Relaxed structures from a DFT study of the Si-rich antiphase boundary on (1 1 1) with displacement vector 1/2[1 0 0] in fluorite CoSi2

They can include metastable forms and reference structures, such as a clean host or a free molecule. Learned potentials proposed many of the starting structures, and made any amorphous part.

The faulted cell (Co11Si24), relaxed in r2SCAN:
35
Lattice="3.7587 0 -0.0006 1.8793 3.2551 0.0006 -0.0058 0.0102 36.655" pbc="T T T"
Co 0 0 0
Si 1.88 1.085 0.766
Si 3.757 0.001 2.296
Co 1.878 1.087 3.075
Si 3.758 2.171 3.846
Si 1.876 1.086 5.342
Co 3.756 2.17 6.188
Si 5.636 3.256 6.883
Si 3.755 2.177 8.393
Si 1.875 1.095 9.906
Co 3.755 2.181 10.596
Si 3.755 0.011 11.446
Si 3.754 2.181 12.94
Co 3.755 0.011 13.712
Si 1.875 1.096 14.501
Si 3.753 0.011 16.018
Co 1.873 1.096 16.798
Si 3.753 2.18 17.553
Si 1.874 1.095 19.102
Co 3.753 2.18 19.857
Si 3.753 0.01 20.636
Si 3.751 2.18 22.154
Co 3.751 0.01 22.942
Si 1.872 1.095 23.715
Si 3.751 0.01 25.208
Co 1.872 1.094 26.059
Si 3.751 2.18 26.749
Si 1.871 1.098 28.262
Si 3.749 0.019 29.772
Co 1.871 1.105 30.467
Si 3.75 2.189 31.313
Si 1.869 1.104 32.809
Co 3.748 2.189 33.58
Si 3.748 0.019 34.357
Si 3.747 2.191 35.889
